Relaxed structures: Ta8AlGaGe2

In Ta8AlGaGe2, a fraction x of the Ta atoms was replaced by Nb. Every composition used one cell of 12 atoms with 8 of these sites, and the atoms and the lattice relaxed.

Ta8AlGaGe2 (P422), relaxed in vdW-DF2 (VASP):
{"group": "P422", "cell": {"a": 6.403, "c": 5.258}, "sites": [["Al", "1d", 0.5, 0.5, 0.5], ["Ga", "1a", 0, 0, 0], ["Ge", "1b", 0, 0, 0.5], ["Ge", "1c", 0.5, 0.5, 0], ["Ta", "8p", 0.1581, 0.3424, 0.7488]]}

Ta8AlGaGe2 (P422), relaxed in AM05 (VASP):
{"group": "P422", "cell": {"a": 6.232, "c": 5.106}, "sites": [["Al", "1d", 0.5, 0.5, 0.5], ["Ga", "1a", 0, 0, 0], ["Ge", "1b", 0, 0, 0.5], ["Ge", "1c", 0.5, 0.5, 0], ["Ta", "8p", 0.1571, 0.3405, 0.7498]]}

Ta8AlGaGe2 (P422), relaxed in HSE12s (our DFT code):
{"group": "P422", "cell": {"a": 6.272, "c": 5.109}, "sites": [["Al", "1d", 0.5, 0.5, 0.5], ["Ga", "1a", 0, 0, 0], ["Ge", "1b", 0, 0, 0.5], ["Ge", "1c", 0.5, 0.5, 0], ["Ta", "8p", 0.1584, 0.34, 0.7495]]}

Ta5Nb3AlGaGe2 (P1), relaxed in PBEsol (our DFT code):
12
Lattice="-0.0008 -0.0013 -5.1343 0.0022 -6.2325 -0.0015 -6.2298 0.0022 -0.001" pbc="T T T"
Ga -6.224 -0.001 -5.134
Nb -4.113 -5.245 -3.853
Nb -0.977 -4.122 -3.855
Ta -2.141 -0.963 -3.851
Ta -5.25 -2.135 -3.849
Al -3.1 -3.123 -2.57
Ge -6.227 0.002 -2.569
Ta -2.121 -5.265 -1.282
Ta -5.255 -4.09 -1.287
Nb -0.983 -2.106 -1.282
Ta -4.106 -0.99 -1.287
Ge -3.106 -3.119 -0.001

Ta5Nb3AlGaGe2 (P1), relaxed in vdW-DF2 (VASP):
12
Lattice="-0.0009 -0.002 -5.2942 0.0022 -6.3982 -0.0024 -6.3955 0.0022 -0.0011" pbc="T T T"
Ge -3.187 -3.205 -5.295
Ga -6.388 -0.001 -5.294
Nb -4.214 -5.378 -3.969
Nb -1.007 -4.224 -3.97
Ta -5.385 -2.205 -3.964
Ta -2.211 -0.991 -3.965
Al -3.182 -3.206 -2.651
Ge -6.392 0.002 -2.649
Ta -2.188 -5.402 -1.329
Ta -5.391 -4.184 -1.333
Nb -1.015 -2.17 -1.327
Ta -4.204 -1.023 -1.333

Ta5Nb3AlGaGe2 (P1), relaxed in HSE06 (our DFT code):
12
Lattice="-0.0009 -0.0016 -5.1313 0.0019 -6.2744 -0.002 -6.2728 0.0019 -0.0011" pbc="T T T"
Ga -6.266 -0.001 -5.131
Nb -4.154 -5.276 -3.85
Nb -0.989 -4.16 -3.853
Ta -5.283 -2.142 -3.844
Ta -2.148 -0.975 -3.847
Ge -6.269 -6.272 -2.57
Al -3.119 -3.145 -2.57
Ta -2.127 -5.296 -1.282
Ta -5.285 -4.126 -1.289
Nb -0.994 -2.109 -1.281
Ta -4.143 -1 -1.288
Ge -3.127 -3.14 -0.001

Ta3Nb5AlGaGe2 (P1), relaxed in PBEsol (our DFT code):
12
Lattice="-0.0013 -0.0008 -5.1582 -0.0005 -6.2253 -0.0009 -6.2254 -0.0005 -0.0015" pbc="T T T"
Ga -6.225 -0.009 -5.158
Nb -4.118 -5.247 -3.872
Nb -0.965 -4.101 -3.873
Nb -5.241 -2.128 -3.867
Ta -2.145 -0.969 -3.868
Al -3.107 -3.127 -2.582
Ge -0.001 -0.004 -2.58
Nb -2.114 -5.252 -1.287
Ta -5.259 -4.093 -1.291
Nb -0.991 -2.11 -1.29
Ta -4.088 -0.975 -1.293
Ge -3.11 -3.12 -0.001

Ta3Nb5AlGaGe2 (P1), relaxed in vdW-DF2 (VASP):
12
Lattice="-0.002 -0.001 -5.3223 0.0002 -6.391 -0.0012 -6.391 0.0002 -0.0024" pbc="T T T"
Ge -3.193 -3.206 -5.323
Ga -6.391 -0.01 -5.324
Nb -4.219 -5.382 -3.992
Nb -0.994 -4.201 -3.991
Nb -5.374 -2.195 -3.986
Ta -2.216 -0.997 -3.985
Al -3.189 -3.211 -2.665
Ge -0.001 -0.005 -2.662
Nb -2.178 -5.387 -1.333
Ta -5.397 -4.188 -1.339
Nb -1.024 -2.176 -1.336
Ta -4.183 -1.005 -1.34

Ta3Nb5AlGaGe2 (P1), relaxed in AM05 (VASP):
12
Lattice="-0.0011 -0.0007 -5.1607 -0.0008 -6.2331 -0.0008 -6.233 -0.0008 -0.0013" pbc="T T T"
Ga -6.232 -0.009 -5.161
Nb -4.123 -5.254 -3.874
Nb -0.968 -4.108 -3.874
Nb -5.245 -2.127 -3.869
Ta -2.145 -0.97 -3.87
Al -3.111 -3.13 -2.583
Ge -0.001 -0.003 -2.581
Nb -2.117 -5.26 -1.288
Ta -5.264 -4.101 -1.291
Nb -0.992 -2.111 -1.29
Ta -4.095 -0.977 -1.293
Ge -3.114 -3.123 -0.001

Ta3Nb5AlGaGe2 (P1), relaxed in r2SCAN+SOC (our DFT code):
12
Lattice="-0.0008 -0.0005 -5.1711 0.0001 -6.2754 -0.0007 -6.2749 0.0001 -0.001" pbc="T T T"
Ga -6.274 -0.007 -5.171
Nb -4.151 -5.288 -3.881
Nb -0.977 -4.138 -3.881
Nb -5.28 -2.139 -3.876
Ta -2.155 -0.98 -3.877
Al -3.132 -3.149 -2.588
Ge -0.001 -0.003 -2.586
Nb -2.128 -5.292 -1.291
Ta -5.294 -4.132 -1.294
Nb -0.999 -2.124 -1.293
Ta -4.127 -0.986 -1.296
Ge -3.135 -3.143 -0.001

Ta3Nb5AlGaGe2 (P1), relaxed in HSE12s (our DFT code):
12
Lattice="-0.0014 -0.0008 -5.1384 -0.0009 -6.2673 -0.001 -6.2681 -0.0009 -0.0017" pbc="T T T"
Ga -6.268 -0.01 -5.138
Nb -4.159 -5.278 -3.858
Nb -0.98 -4.142 -3.858
Nb -5.27 -2.131 -3.851
Ta -2.151 -0.981 -3.851
Al -3.127 -3.15 -2.573
Ge -0.002 -0.003 -2.571
Nb -2.115 -5.281 -1.282
Ta -5.29 -4.13 -1.288
Nb -1.003 -2.112 -1.286
Ta -4.127 -0.988 -1.291
Ge -3.131 -3.142 -0.001

Ta3Nb5AlGaGe2 (P1), relaxed in HSE06 (our DFT code):
12
Lattice="-0.0015 -0.0008 -5.1465 -0.0009 -6.2692 -0.001 -6.2709 -0.0009 -0.0018" pbc="T T T"
Ga -6.271 -0.01 -5.146
Nb -4.162 -5.281 -3.864
Nb -0.98 -4.145 -3.864
Nb -5.274 -2.131 -3.857
Ta -2.151 -0.979 -3.857
Al -3.128 -3.151 -2.577
Ge -0.002 -0.003 -2.575
Nb -2.115 -5.284 -1.284
Ta -5.293 -4.132 -1.29
Nb -1.003 -2.112 -1.287
Ta -4.129 -0.986 -1.292
Ge -3.132 -3.143 -0.001

TaNb7AlGaGe2 (P1), relaxed in PBEsol (our DFT code):
12
Lattice="-0.0008 0.0002 -5.1862 -0.0011 -6.2169 0.0003 -6.2157 -0.0011 -0.0009" pbc="T T T"
Nb -4.101 -5.238 -3.892
Nb -0.972 -4.092 -3.891
Nb -5.242 -2.125 -3.891
Ta -2.131 -0.968 -3.89
Al -3.109 -3.115 -2.591
Ge -6.212 -0.001 -2.593
Nb -2.125 -5.255 -1.294
Nb -5.249 -4.089 -1.295
Nb -0.976 -2.121 -1.297
Nb -4.081 -0.973 -1.298
Ge -3.107 -3.112 -0.001
Ga -6.212 -0.003 -0.003

TaNb7AlGaGe2 (P1), relaxed in vdW-DF2 (VASP):
12
Lattice="-0.001 -0.0001 -5.3538 -0.0004 -6.3833 -0.0001 -6.3824 -0.0004 -0.0012" pbc="T T T"
Nb -4.2 -5.374 -4.013
Nb -1.002 -4.191 -4.012
Nb -5.378 -2.192 -4.012
Ta -2.2 -0.996 -4.01
Al -3.191 -3.199 -2.675
Ge -6.378 0 -2.677
Nb -2.19 -5.392 -1.341
Nb -5.386 -4.187 -1.343
Nb -1.008 -2.187 -1.344
Nb -4.18 -1.004 -1.346
Ge -3.191 -3.196 -0.002
Ga -6.377 -0.002 -0.002

TaNb7AlGaGe2 (P1), relaxed in HSE06 (our DFT code):
12
Lattice="-0.0009 0.0002 -5.1722 -0.0009 -6.2605 0.0002 -6.2605 -0.0009 -0.001" pbc="T T T"
Nb -4.147 -5.268 -3.881
Nb -0.987 -4.136 -3.879
Nb -5.272 -2.123 -3.88
Ta -2.136 -0.977 -3.878
Al -3.131 -3.138 -2.584
Ge -6.257 0 -2.586
Nb -2.124 -5.285 -1.291
Nb -5.278 -4.133 -1.293
Nb -0.989 -2.123 -1.295
Nb -4.126 -0.988 -1.296
Ge -3.13 -3.134 -0.001
Ga -6.256 -0.003 -0.003

Nb8AlGaGe2 (P422), relaxed in PBEsol (our DFT code) (doubtful: two programs disagree under PBEsol):
{"group": "P422", "cell": {"a": 6.211, "c": 5.201}, "sites": [["Al", "1d", 0.5, 0.5, 0.5], ["Ga", "1a", 0, 0, 0], ["Ge", "1b", 0, 0, 0.5], ["Ge", "1c", 0.5, 0.5, 0], ["Nb", "8p", 0.1558, 0.3423, 0.7503]]}

Nb8AlGaGe2 (P422), relaxed in vdW-DF2 (VASP):
{"group": "P422", "cell": {"a": 6.378, "c": 5.371}, "sites": [["Al", "1d", 0.5, 0.5, 0.5], ["Ga", "1a", 0, 0, 0], ["Ge", "1b", 0, 0, 0.5], ["Ge", "1c", 0.5, 0.5, 0], ["Nb", "8p", 0.1565, 0.3439, 0.7493]]}

Nb8AlGaGe2 (P422), relaxed in AM05 (VASP):
{"group": "P422", "cell": {"a": 6.225, "c": 5.206}, "sites": [["Al", "1d", 0.5, 0.5, 0.5], ["Ga", "1a", 0, 0, 0], ["Ge", "1b", 0, 0, 0.5], ["Ge", "1c", 0.5, 0.5, 0], ["Nb", "8p", 0.1563, 0.3418, 0.7502]]}

Nb8AlGaGe2 (P422), relaxed in r2SCAN+SOC (our DFT code):
{"group": "P422", "cell": {"a": 6.266, "c": 5.221}, "sites": [["Al", "1d", 0.5, 0.5, 0.5], ["Ga", "1a", 0, 0, 0], ["Ge", "1b", 0, 0, 0.5], ["Ge", "1c", 0.5, 0.5, 0], ["Nb", "8p", 0.1568, 0.3413, 0.7501]]}

Nb8AlGaGe2 (P422), relaxed in HSE12s (our DFT code):
{"group": "P422", "cell": {"a": 6.254, "c": 5.175}, "sites": [["Al", "1d", 0.5, 0.5, 0.5], ["Ga", "1a", 0, 0, 0], ["Ge", "1b", 0, 0, 0.5], ["Ge", "1c", 0.5, 0.5, 0], ["Nb", "8p", 0.1577, 0.3399, 0.7499]]}

Nb8AlGaGe2 (P422), relaxed in HSE06 (our DFT code):
{"group": "P422", "cell": {"a": 6.252, "c": 5.191}, "sites": [["Al", "1d", 0.5, 0.5, 0.5], ["Ga", "1a", 0, 0, 0], ["Ge", "1b", 0, 0, 0.5], ["Ge", "1c", 0.5, 0.5, 0], ["Nb", "8p", 0.1574, 0.34, 0.75]]}
